Relaxed structures from a DFT study of an adlayer of atomic C on Al/Ru-terminated RuAl(110)

They can include metastable forms and reference structures, such as a clean host or a free molecule. Learned potentials proposed many of the starting structures, and made any amorphous part.

A slab (Al32C8Ru32), relaxed in rev-vdW-DF2 with the first 32 atoms held:
72
Lattice="10.3674 0 0 -3.4558 9.7744 0 0 0 22.5" pbc="T T F"
Ru 0.864 1.222 6
Al 3.456 1.222 6
Ru 6.048 1.222 6
Al 8.639 1.222 6
Al 0 3.665 6
Ru 2.592 3.665 6
Al 5.184 3.665 6
Ru 7.776 3.665 6
Ru -0.864 6.109 6
Al 1.728 6.109 6
Ru 4.32 6.109 6
Al 6.912 6.109 6
Al -1.728 8.553 6
Ru 0.864 8.553 6
Al 3.456 8.553 6
Ru 6.048 8.553 6
Al 0 0 8.116
Ru 2.592 0 8.116
Al 5.184 0 8.116
Ru 7.776 0 8.116
Ru -0.864 2.444 8.116
Al 1.728 2.444 8.116
Ru 4.32 2.444 8.116
Al 6.912 2.444 8.116
Al -1.728 4.887 8.116
Ru 0.864 4.887 8.116
Al 3.456 4.887 8.116
Ru 6.048 4.887 8.116
Ru -2.592 7.331 8.116
Al 0 7.331 8.116
Ru 2.592 7.331 8.116
Al 5.184 7.331 8.116
Al 3.417 1.225 10.133
Al 0.007 3.663 10.141
Al 5.193 3.663 10.121
Al 6.946 6.104 10.143
Al -1.726 8.551 10.147
Al 8.604 1.222 10.163
Al 1.762 6.113 10.16
Al 3.456 8.549 10.158
Ru 0.828 1.217 10.299
Ru 6.013 1.218 10.284
Ru 2.599 3.672 10.333
Ru 7.782 3.662 10.32
Ru -0.827 6.111 10.287
Ru 4.357 6.102 10.28
Ru 0.861 8.556 10.262
Ru 6.049 8.551 10.257
Al 5.233 7.341 12.239
Al 5.047 0.023 12.28
Al 6.773 2.448 12.296
Al 1.548 2.487 12.323
Al -1.482 4.819 12.333
Al 3.71 4.854 12.342
Al 0.059 7.363 12.258
Al 6.847 9.708 12.3
Ru 9.299 2.235 12.531
Ru 4.111 2.329 12.464
Ru 6.315 5.021 12.497
Ru 1.127 5.095 12.527
Ru -2.509 7.332 12.518
Ru 2.671 7.399 12.544
Ru -0.981 9.732 12.516
Ru 4.207 9.722 12.553
C 0.045 3.656 13.089
C 5.245 3.636 13.182
C 8.932 0.829 13.645
C 2.972 1.455 13.587
C 2.41 5.835 13.604
C 7.552 5.798 13.603
C -2.153 8.771 13.615
C 2.891 8.909 13.599

A slab (Al32C9Ru32), relaxed in rev-vdW-DF2 with the first 32 atoms held:
73
Lattice="10.3674 0 0 -3.4558 9.7744 0 0 0 22.5" pbc="T T F"
Ru 0.864 1.222 6
Al 3.456 1.222 6
Ru 6.048 1.222 6
Al 8.639 1.222 6
Al 0 3.665 6
Ru 2.592 3.665 6
Al 5.184 3.665 6
Ru 7.776 3.665 6
Ru -0.864 6.109 6
Al 1.728 6.109 6
Ru 4.32 6.109 6
Al 6.912 6.109 6
Al -1.728 8.553 6
Ru 0.864 8.553 6
Al 3.456 8.553 6
Ru 6.048 8.553 6
Al 0 0 8.116
Ru 2.592 0 8.116
Al 5.184 0 8.116
Ru 7.776 0 8.116
Ru -0.864 2.444 8.116
Al 1.728 2.444 8.116
Ru 4.32 2.444 8.116
Al 6.912 2.444 8.116
Al -1.728 4.887 8.116
Ru 0.864 4.887 8.116
Al 3.456 4.887 8.116
Ru 6.048 4.887 8.116
Ru -2.592 7.331 8.116
Al 0 7.331 8.116
Ru 2.592 7.331 8.116
Al 5.184 7.331 8.116
Al 8.592 1.205 10.146
Al 5.176 3.641 10.13
Al 0.008 3.69 10.13
Al 6.959 6.126 10.147
Al 3.464 8.543 10.15
Al -1.737 8.563 10.15
Al 3.41 1.223 10.152
Al 1.773 6.108 10.152
Ru 0.864 8.553 10.23
Ru 0.806 1.233 10.295
Ru 6.007 1.207 10.281
Ru 2.592 3.666 10.322
Ru 7.775 3.665 10.348
Ru -0.824 6.124 10.281
Ru 4.377 6.098 10.295
Ru 6.048 8.553 10.259
Al 0.141 7.352 12.247
Al 1.587 9.753 12.247
Al 1.533 2.49 12.286
Al 3.65 4.841 12.285
Al 5.198 7.397 12.267
Al 6.896 9.709 12.267
Al 6.555 2.213 12.445
Al -1.372 5.118 12.445
C 7.775 3.665 12.457
Ru -2.504 7.376 12.512
Ru 2.676 7.401 12.528
Ru -0.949 9.705 12.528
Ru 4.232 9.73 12.511
Ru 4.059 2.258 12.552
Ru 9.295 2.34 12.553
Ru 6.255 4.992 12.554
Ru 1.124 5.074 12.552
C 0.129 3.628 13.204
C 5.054 3.703 13.204
C 9.031 0.837 13.564
C 2.771 1.469 13.602
C 2.412 5.862 13.602
C 6.519 6.495 13.565
C -1.229 8.191 13.585
C 2.957 8.914 13.585

A slab (Al32C9Ru32), relaxed in rev-vdW-DF2 with the first 32 atoms held:
73
Lattice="10.3674 0 0 -3.4558 9.7744 0 0 0 22.5" pbc="T T F"
Ru 0.864 1.222 6
Al 3.456 1.222 6
Ru 6.048 1.222 6
Al 8.639 1.222 6
Al 0 3.665 6
Ru 2.592 3.665 6
Al 5.184 3.665 6
Ru 7.776 3.665 6
Ru -0.864 6.109 6
Al 1.728 6.109 6
Ru 4.32 6.109 6
Al 6.912 6.109 6
Al -1.728 8.553 6
Ru 0.864 8.553 6
Al 3.456 8.553 6
Ru 6.048 8.553 6
Al 0 0 8.116
Ru 2.592 0 8.116
Al 5.184 0 8.116
Ru 7.776 0 8.116
Ru -0.864 2.444 8.116
Al 1.728 2.444 8.116
Ru 4.32 2.444 8.116
Al 6.912 2.444 8.116
Al -1.728 4.887 8.116
Ru 0.864 4.887 8.116
Al 3.456 4.887 8.116
Ru 6.048 4.887 8.116
Ru -2.592 7.331 8.116
Al 0 7.331 8.116
Ru 2.592 7.331 8.116
Al 5.184 7.331 8.116
Al 3.455 1.171 10.147
Al 8.639 1.272 10.147
Al 0.012 3.661 10.15
Al 5.204 3.681 10.13
Al 3.435 8.538 10.13
Al -1.741 8.558 10.15
Ru -0.864 6.109 10.23
Al 1.744 6.067 10.152
Al 6.895 6.152 10.152
Ru 0.864 1.222 10.259
Ru 6.047 1.222 10.349
Ru 2.622 3.615 10.295
Ru 7.776 3.708 10.282
Ru 4.319 6.109 10.323
Ru 0.863 8.51 10.282
Ru 6.017 8.603 10.295
Al -1.755 5.027 12.247
Al 0.026 7.191 12.247
Al 0.055 0.037 12.266
Al 1.672 2.408 12.266
Al 3.563 4.719 12.286
Al 5.076 7.499 12.287
Al 7.011 2.856 12.449
Al 1.628 9.362 12.449
C 6.047 1.222 12.458
Ru -0.849 2.542 12.512
Ru 0.827 4.785 12.528
Ru -2.556 7.433 12.528
Ru -0.879 9.677 12.512
Ru 7.805 0.23 12.552
Ru 4.29 2.214 12.553
Ru 6.136 5.194 12.553
Ru 2.503 7.024 12.553
C 5.105 3.774 13.205
C 3.534 8.445 13.205
C 9.132 0.984 13.565
C 2.962 1.46 13.565
C -0.507 4.018 13.585
C 2.19 5.547 13.603
C 6.449 6.671 13.603
C -1.222 8.201 13.585

A slab (Al32C9Ru32), relaxed in rev-vdW-DF2 with the first 32 atoms held:
73
Lattice="10.3674 0 0 -3.4558 9.7744 0 0 0 22.5" pbc="T T F"
Ru 0.864 1.222 6
Al 3.456 1.222 6
Ru 6.048 1.222 6
Al 8.639 1.222 6
Al 0 3.665 6
Ru 2.592 3.665 6
Al 5.184 3.665 6
Ru 7.776 3.665 6
Ru -0.864 6.109 6
Al 1.728 6.109 6
Ru 4.32 6.109 6
Al 6.912 6.109 6
Al -1.728 8.553 6
Ru 0.864 8.553 6
Al 3.456 8.553 6
Ru 6.048 8.553 6
Al 0 0 8.116
Ru 2.592 0 8.116
Al 5.184 0 8.116
Ru 7.776 0 8.116
Ru -0.864 2.444 8.116
Al 1.728 2.444 8.116
Ru 4.32 2.444 8.116
Al 6.912 2.444 8.116
Al -1.728 4.887 8.116
Ru 0.864 4.887 8.116
Al 3.456 4.887 8.116
Ru 6.048 4.887 8.116
Ru -2.592 7.331 8.116
Al 0 7.331 8.116
Ru 2.592 7.331 8.116
Al 5.184 7.331 8.116
Al 3.479 1.195 10.142
Al 5.154 3.643 10.126
Al -0.033 3.678 10.142
Al 1.716 6.074 10.126
Al 6.912 6.149 10.129
Al 3.493 8.566 10.129
Ru 0.867 1.227 10.238
Al 8.636 1.241 10.151
Al -1.708 8.556 10.151
Ru 6.059 1.221 10.292
Ru 2.572 3.637 10.273
Ru 7.73 3.696 10.3
Ru -0.869 6.119 10.293
Ru 0.908 8.52 10.3
Ru 6.063 8.575 10.316
Ru 4.312 6.099 10.374
Al 0.068 0.094 12.253
Al 1.681 2.377 12.274
Al 6.854 2.495 12.301
Al 8.579 4.937 12.268
Al 0.068 7.294 12.301
Al 1.794 9.735 12.268
Al 3.237 4.579 12.426
Ru 2.657 0.02 12.514
Ru 7.879 0.205 12.549
Ru 4.266 2.333 12.513
Ru -0.867 2.512 12.513
Ru 0.777 4.798 12.513
Ru 5.931 4.864 12.525
C 4.338 6.134 12.506
Ru 2.609 7.214 12.524
Ru -2.432 7.495 12.55
Al 5.432 7.681 12.568
C 7.124 6.004 13.337
C 3.286 8.719 13.336
C 5.435 3.419 13.544
C 1.413 6.262 13.543
C 3.046 1.47 13.616
C 8.233 1.653 13.621
C 0.37 3.361 13.616
C -1.186 8.313 13.62

A slab (Al32C9Ru32), relaxed in rev-vdW-DF2 with the first 32 atoms held:
73
Lattice="10.3674 0 0 -3.4558 9.7744 0 0 0 22.5" pbc="T T F"
Ru 0.864 1.222 6
Al 3.456 1.222 6
Ru 6.048 1.222 6
Al 8.639 1.222 6
Al 0 3.665 6
Ru 2.592 3.665 6
Al 5.184 3.665 6
Ru 7.776 3.665 6
Ru -0.864 6.109 6
Al 1.728 6.109 6
Ru 4.32 6.109 6
Al 6.912 6.109 6
Al -1.728 8.553 6
Ru 0.864 8.553 6
Al 3.456 8.553 6
Ru 6.048 8.553 6
Al 0 0 8.116
Ru 2.592 0 8.116
Al 5.184 0 8.116
Ru 7.776 0 8.116
Ru -0.864 2.444 8.116
Al 1.728 2.444 8.116
Ru 4.32 2.444 8.116
Al 6.912 2.444 8.116
Al -1.728 4.887 8.116
Ru 0.864 4.887 8.116
Al 3.456 4.887 8.116
Ru 6.048 4.887 8.116
Ru -2.592 7.331 8.116
Al 0 7.331 8.116
Ru 2.592 7.331 8.116
Al 5.184 7.331 8.116
Al 3.408 1.205 10.147
Al -0.009 3.642 10.13
Al 5.191 3.69 10.13
Al 1.775 6.127 10.147
Al -1.719 8.543 10.15
Al 3.446 8.564 10.15
Al 8.593 1.223 10.152
Al 6.957 6.108 10.152
Ru 6.047 8.553 10.23
Ru 0.823 1.207 10.281
Ru 5.989 1.234 10.295
Ru 2.591 3.666 10.348
Ru 7.775 3.666 10.322
Ru -0.807 6.098 10.296
Ru 4.359 6.124 10.282
Ru 0.863 8.553 10.259
Al 5.323 7.354 12.247
Al 6.769 9.755 12.247
Al 6.715 2.491 12.286
Al -1.535 4.842 12.287
Al 0.014 7.397 12.268
Al 1.711 9.71 12.267
Al 1.37 2.215 12.445
Al 3.811 5.12 12.448
C 2.592 3.667 12.455
Ru -2.509 7.401 12.528
Ru 2.677 7.377 12.511
Ru -0.954 9.73 12.512
Ru 4.234 9.706 12.528
Ru 4.11 2.338 12.553
Ru 9.241 2.258 12.553
Ru 1.071 4.992 12.553
Ru 6.306 5.075 12.552
C 5.31 3.629 13.202
C -0.13 3.704 13.204
C 3.845 0.836 13.565
C 7.952 1.471 13.602
C 7.595 5.861 13.602
C 1.336 6.495 13.564
C 3.954 8.191 13.585
C -2.231 8.914 13.585

A slab (Al32C10Ru32), relaxed in rev-vdW-DF2 with the first 32 atoms held:
74
Lattice="10.3674 0 0 -3.4558 9.7744 0 0 0 22.5" pbc="T T F"
Ru 0.864 1.222 6
Al 3.456 1.222 6
Ru 6.048 1.222 6
Al 8.639 1.222 6
Al 0 3.665 6
Ru 2.592 3.665 6
Al 5.184 3.665 6
Ru 7.776 3.665 6
Ru -0.864 6.109 6
Al 1.728 6.109 6
Ru 4.32 6.109 6
Al 6.912 6.109 6
Al -1.728 8.553 6
Ru 0.864 8.553 6
Al 3.456 8.553 6
Ru 6.048 8.553 6
Al 0 0 8.116
Ru 2.592 0 8.116
Al 5.184 0 8.116
Ru 7.776 0 8.116
Ru -0.864 2.444 8.116
Al 1.728 2.444 8.116
Ru 4.32 2.444 8.116
Al 6.912 2.444 8.116
Al -1.728 4.887 8.116
Ru 0.864 4.887 8.116
Al 3.456 4.887 8.116
Ru 6.048 4.887 8.116
Ru -2.592 7.331 8.116
Al 0 7.331 8.116
Ru 2.592 7.331 8.116
Al 5.184 7.331 8.116
Al 3.461 1.196 10.14
Al 8.634 1.248 10.14
Al -0.029 3.647 10.142
Al 5.154 3.654 10.116
Al 1.743 6.088 10.132
Al 6.896 6.13 10.132
Al -1.699 8.571 10.142
Al 3.486 8.564 10.116
Ru 0.864 1.222 10.223
Ru 6.047 1.222 10.285
Ru 2.576 3.653 10.282
Ru 7.744 3.71 10.329
Ru -0.864 6.109 10.31
Ru 0.896 8.508 10.328
Ru 6.063 8.565 10.282
Ru 4.32 6.109 10.354
Al -0.013 0.082 12.22
Al 1.74 2.361 12.221
Al 6.74 2.53 12.262
C -0.866 6.107 12.293
Al 1.897 9.687 12.263
Ru 7.877 0.274 12.537
Ru 4.218 2.169 12.538
Ru -0.778 2.449 12.49
Al 3.314 4.499 12.46
Ru 0.781 4.847 12.508
C 4.319 6.109 12.473
Ru -2.509 7.37 12.508
Al 5.325 7.719 12.46
Ru -0.949 9.768 12.49
Al 8.491 4.545 12.604
Ru 6.031 5.095 12.571
Ru 2.607 7.123 12.571
Al 0.147 7.669 12.595
C 5.255 3.548 13.263
C 3.384 8.671 13.263
C 3.913 0.681 13.577
C 8.18 1.764 13.576
C 0.477 3.365 13.557
C -2.206 8.853 13.557
C 7.284 5.85 13.653
C 1.354 6.368 13.652

A slab (Al32C10Ru32), relaxed in rev-vdW-DF2 with the first 32 atoms held:
74
Lattice="10.3674 0 0 -3.4558 9.7744 0 0 0 22.5" pbc="T T F"
Ru 0.864 1.222 6
Al 3.456 1.222 6
Ru 6.048 1.222 6
Al 8.639 1.222 6
Al 0 3.665 6
Ru 2.592 3.665 6
Al 5.184 3.665 6
Ru 7.776 3.665 6
Ru -0.864 6.109 6
Al 1.728 6.109 6
Ru 4.32 6.109 6
Al 6.912 6.109 6
Al -1.728 8.553 6
Ru 0.864 8.553 6
Al 3.456 8.553 6
Ru 6.048 8.553 6
Al 0 0 8.116
Ru 2.592 0 8.116
Al 5.184 0 8.116
Ru 7.776 0 8.116
Ru -0.864 2.444 8.116
Al 1.728 2.444 8.116
Ru 4.32 2.444 8.116
Al 6.912 2.444 8.116
Al -1.728 4.887 8.116
Ru 0.864 4.887 8.116
Al 3.456 4.887 8.116
Ru 6.048 4.887 8.116
Ru -2.592 7.331 8.116
Al 0 7.331 8.116
Ru 2.592 7.331 8.116
Al 5.184 7.331 8.116
Al 3.461 1.196 10.14
Al 8.634 1.248 10.14
Al -0.029 3.647 10.142
Al 5.154 3.654 10.116
Al 1.743 6.088 10.133
Al 6.896 6.13 10.133
Al -1.699 8.571 10.142
Al 3.486 8.564 10.116
Ru 0.864 1.222 10.223
Ru 6.048 1.222 10.285
Ru 2.576 3.653 10.282
Ru 7.744 3.71 10.329
Ru -0.864 6.109 10.311
Ru 0.895 8.508 10.329
Ru 6.063 8.565 10.282
Ru 4.319 6.109 10.354
Al -0.013 0.082 12.22
Al 1.74 2.362 12.22
Al 6.741 2.531 12.262
C -0.865 6.109 12.294
Al 1.898 9.687 12.262
Ru 7.877 0.275 12.538
Ru 4.217 2.169 12.538
Ru -0.779 2.45 12.49
Al 3.314 4.499 12.459
Ru 0.781 4.848 12.508
C 4.319 6.109 12.473
Ru -2.509 7.37 12.508
Al 5.324 7.719 12.459
Ru -0.95 9.769 12.49
Al 8.492 4.546 12.602
Ru 6.032 5.095 12.572
Ru 2.607 7.123 12.572
Al 0.146 7.671 12.6
C 5.255 3.548 13.263
C 3.383 8.671 13.263
C 3.914 0.68 13.576
C 8.18 1.765 13.576
C 0.477 3.365 13.557
C -2.206 8.853 13.556
C 7.286 5.85 13.654
C 1.353 6.368 13.653

A slab (Al32C10Ru32), relaxed in rev-vdW-DF2 with the first 32 atoms held:
74
Lattice="10.3674 0 0 -3.4558 9.7744 0 0 0 22.5" pbc="T T F"
Ru 0.864 1.222 6
Al 3.456 1.222 6
Ru 6.048 1.222 6
Al 8.639 1.222 6
Al 0 3.665 6
Ru 2.592 3.665 6
Al 5.184 3.665 6
Ru 7.776 3.665 6
Ru -0.864 6.109 6
Al 1.728 6.109 6
Ru 4.32 6.109 6
Al 6.912 6.109 6
Al -1.728 8.553 6
Ru 0.864 8.553 6
Al 3.456 8.553 6
Ru 6.048 8.553 6
Al 0 0 8.116
Ru 2.592 0 8.116
Al 5.184 0 8.116
Ru 7.776 0 8.116
Ru -0.864 2.444 8.116
Al 1.728 2.444 8.116
Ru 4.32 2.444 8.116
Al 6.912 2.444 8.116
Al -1.728 4.887 8.116
Ru 0.864 4.887 8.116
Al 3.456 4.887 8.116
Ru 6.048 4.887 8.116
Ru -2.592 7.331 8.116
Al 0 7.331 8.116
Ru 2.592 7.331 8.116
Al 5.184 7.331 8.116
Al 3.461 1.226 10.113
Al 8.612 1.218 10.121
Al 5.181 3.643 10.119
Al 0.004 3.672 10.112
Al 1.708 6.097 10.119
Al 6.916 6.128 10.118
Al -1.722 8.526 10.122
Al 3.473 8.564 10.118
Ru 6.046 1.212 10.312
Ru 2.595 3.669 10.307
Ru 7.766 3.661 10.322
Ru -0.873 6.104 10.312
Ru 0.863 8.542 10.321
Ru 6.08 8.599 10.272
Ru 0.837 1.185 10.355
Ru 4.305 6.088 10.371
Al 6.911 2.454 12.325
Al 8.611 4.864 12.305
Al 0.009 7.334 12.324
Al 5.354 7.571 12.266
Al 1.714 9.74 12.305
Al 1.829 2.587 12.369
Ru 2.527 0.013 12.48
Ru 7.746 0.029 12.511
C 0.741 1.048 12.467
Ru -0.831 2.388 12.481
Ru 4.33 2.373 12.481
Ru 0.795 4.874 12.481
Ru 5.99 4.914 12.524
Ru -2.555 7.313 12.511
Ru 2.636 7.285 12.524
Al 3.235 4.574 12.595
C 4.3 6.082 12.574
Al 6.665 9.428 13.235
C 3.755 0.954 13.518
C 5.46 3.444 13.51
C -0.352 3.859 13.518
C 7.229 5.858 13.517
C 1.426 6.297 13.511
C 3.113 8.768 13.517
C 8.344 1.441 13.559
C -1.423 8.348 13.559

A slab (Al32C12Ru32), relaxed in rev-vdW-DF2 with the first 32 atoms held:
76
Lattice="10.3674 0 0 -3.4558 9.7744 0 0 0 22.5" pbc="T T F"
Ru 0.864 1.222 6
Al 3.456 1.222 6
Ru 6.048 1.222 6
Al 8.639 1.222 6
Al 0 3.665 6
Ru 2.592 3.665 6
Al 5.184 3.665 6
Ru 7.776 3.665 6
Ru -0.864 6.109 6
Al 1.728 6.109 6
Ru 4.32 6.109 6
Al 6.912 6.109 6
Al -1.728 8.553 6
Ru 0.864 8.553 6
Al 3.456 8.553 6
Ru 6.048 8.553 6
Al 0 0 8.116
Ru 2.592 0 8.116
Al 5.184 0 8.116
Ru 7.776 0 8.116
Ru -0.864 2.444 8.116
Al 1.728 2.444 8.116
Ru 4.32 2.444 8.116
Al 6.912 2.444 8.116
Al -1.728 4.887 8.116
Ru 0.864 4.887 8.116
Al 3.456 4.887 8.116
Ru 6.048 4.887 8.116
Ru -2.592 7.331 8.116
Al 0 7.331 8.116
Ru 2.592 7.331 8.116
Al 5.184 7.331 8.116
Al 5.13 3.718 10.132
Al 1.749 6.064 10.124
Al -1.78 8.627 10.088
Al 3.484 1.214 10.165
Ru 6.029 1.196 10.226
Al 8.675 1.194 10.155
Al -0.031 3.696 10.21
Ru 2.611 3.674 10.209
Ru -0.886 6.081 10.245
Al 6.919 6.118 10.206
Al 3.46 8.59 10.213
Ru 4.317 6.139 10.331
Ru 6.079 8.576 10.252
Ru 0.891 1.263 10.389
Ru 7.659 3.58 10.492
Ru 0.776 8.457 10.452
C 6.818 2.132 11.717
C 0.039 7.047 11.691
Ru 4.694 2.436 12.344
C 4.088 5.96 12.289
Ru -1.924 7.547 12.329
Al 5.2 0.021 12.414
C 0.648 1.129 12.361
Ru -0.819 2.462 12.435
Al 1.813 2.94 12.406
Ru 2.659 7.296 12.396
Ru 7.728 0.355 12.48
Ru 5.7 5.01 12.53
Al 8.585 4.959 12.472
Ru 0.811 5.297 12.518
Al 5.45 7.631 12.457
Ru 2.595 0.499 12.565
C 7.064 6.314 12.776
C 3.27 1.943 13.639
C 5.453 9.265 13.645
C 2.053 4.626 13.69
Al 7.079 2.532 13.795
C 8.869 3.447 13.799
Al 0.326 7.509 13.842
C 2.168 8.357 13.783
Al -2.991 9.456 13.825
C -1.207 8.709 13.898
C 5.474 3.644 13.976
Al 3.614 3.688 14.487

A slab (Al32C12Ru32), relaxed in rev-vdW-DF2 with the first 32 atoms held:
76
Lattice="10.3674 0 0 -3.4558 9.7744 0 0 0 22.5" pbc="T T F"
Ru 0.864 1.222 6
Al 3.456 1.222 6
Ru 6.048 1.222 6
Al 8.639 1.222 6
Al 0 3.665 6
Ru 2.592 3.665 6
Al 5.184 3.665 6
Ru 7.776 3.665 6
Ru -0.864 6.109 6
Al 1.728 6.109 6
Ru 4.32 6.109 6
Al 6.912 6.109 6
Al -1.728 8.553 6
Ru 0.864 8.553 6
Al 3.456 8.553 6
Ru 6.048 8.553 6
Al 0 0 8.116
Ru 2.592 0 8.116
Al 5.184 0 8.116
Ru 7.776 0 8.116
Ru -0.864 2.444 8.116
Al 1.728 2.444 8.116
Ru 4.32 2.444 8.116
Al 6.912 2.444 8.116
Al -1.728 4.887 8.116
Ru 0.864 4.887 8.116
Al 3.456 4.887 8.116
Ru 6.048 4.887 8.116
Ru -2.592 7.331 8.116
Al 0 7.331 8.116
Ru 2.592 7.331 8.116
Al 5.184 7.331 8.116
Al 3.45 1.221 10.148
Al 8.633 1.239 10.135
Al 5.195 3.708 10.124
Al 1.74 6.034 10.119
Al -1.781 8.602 10.099
Al -0.003 3.675 10.204
Ru -0.84 6.092 10.208
Al 6.925 6.141 10.167
Al 3.451 8.575 10.207
Ru 6.056 8.592 10.233
Ru 6.016 1.227 10.297
Ru 2.639 3.659 10.292
Ru 7.735 3.664 10.304
Ru 4.283 6.12 10.342
Ru 0.867 1.221 10.377
Ru 0.796 8.486 10.472
C 0.211 6.995 11.644
C 6.411 1.545 12.202
Al 8.517 4.879 12.307
C 4.007 5.931 12.329
Ru -1.81 7.442 12.34
Ru 7.815 0.216 12.436
C 0.62 1.06 12.37
Ru -0.829 2.374 12.382
Ru 4.661 2.494 12.448
Ru 5.788 5.05 12.426
Ru 2.55 7.253 12.43
Al 5.402 7.583 12.377
Ru 2.491 0.325 12.529
Al 1.832 2.82 12.472
Al 1.671 9.716 12.537
Ru 0.678 5.25 12.603
C 7.096 6.347 12.728
C 3.659 1.343 13.489
Al 7.14 2.808 13.7
C 8.983 3.488 13.72
C 5.446 9.147 13.685
C 1.846 4.361 13.765
Al 3.754 4.558 13.936
C 2.114 8.256 13.881
Al -3.007 9.304 13.85
C 5.487 3.728 13.999
Al 0.302 7.353 14.013
C -1.226 8.554 13.96

A slab (Al32C12Ru32), relaxed in rev-vdW-DF2 with the first 32 atoms held:
76
Lattice="10.3674 0 0 -3.4558 9.7744 0 0 0 22.5" pbc="T T F"
Ru 0.864 1.222 6
Al 3.456 1.222 6
Ru 6.048 1.222 6
Al 8.639 1.222 6
Al 0 3.665 6
Ru 2.592 3.665 6
Al 5.184 3.665 6
Ru 7.776 3.665 6
Ru -0.864 6.109 6
Al 1.728 6.109 6
Ru 4.32 6.109 6
Al 6.912 6.109 6
Al -1.728 8.553 6
Ru 0.864 8.553 6
Al 3.456 8.553 6
Ru 6.048 8.553 6
Al 0 0 8.116
Ru 2.592 0 8.116
Al 5.184 0 8.116
Ru 7.776 0 8.116
Ru -0.864 2.444 8.116
Al 1.728 2.444 8.116
Ru 4.32 2.444 8.116
Al 6.912 2.444 8.116
Al -1.728 4.887 8.116
Ru 0.864 4.887 8.116
Al 3.456 4.887 8.116
Ru 6.048 4.887 8.116
Ru -2.592 7.331 8.116
Al 0 7.331 8.116
Ru 2.592 7.331 8.116
Al 5.184 7.331 8.116
Al 3.468 1.216 10.146
Al 1.716 6.105 10.127
Al -1.734 8.572 10.131
Al 8.649 1.22 10.172
Al -0.001 3.664 10.201
Ru 2.622 3.683 10.238
Al 5.195 3.665 10.173
Al 6.897 6.108 10.179
Al 3.448 8.567 10.206
Ru 0.876 1.187 10.332
Ru 6.054 1.25 10.286
Ru 7.764 3.672 10.254
Ru -0.876 6.117 10.304
Ru 4.313 6.096 10.286
Ru 0.825 8.531 10.294
Ru 6.061 8.549 10.256
C 6.274 1.485 12.249
C 3.981 5.846 12.206
C -0.599 6.402 12.244
C 0.595 1.015 12.316
Al 1.781 2.764 12.327
Ru 7.739 0.172 12.395
Ru 4.487 2.296 12.449
Ru -0.816 2.369 12.383
Al 8.406 4.778 12.401
Ru 2.617 7.195 12.381
Ru -2.204 7.46 12.414
Al 5.345 7.525 12.408
Al 1.614 9.59 12.366
Ru 2.474 0.263 12.494
Ru 5.54 4.852 12.543
Ru 0.844 5.094 12.458
C 6.862 6.156 12.863
C 3.072 1.709 13.693
C 8.603 3.212 13.71
C 5.359 9.162 13.67
C 1.862 4.436 13.774
Al 0.137 7.623 13.771
C 2 8.176 13.793
Al 6.783 2.609 13.917
C -1.483 8.617 14
Al -3.144 9.554 13.969
C 5.127 3.602 14.068
Al 3.313 3.385 14.682
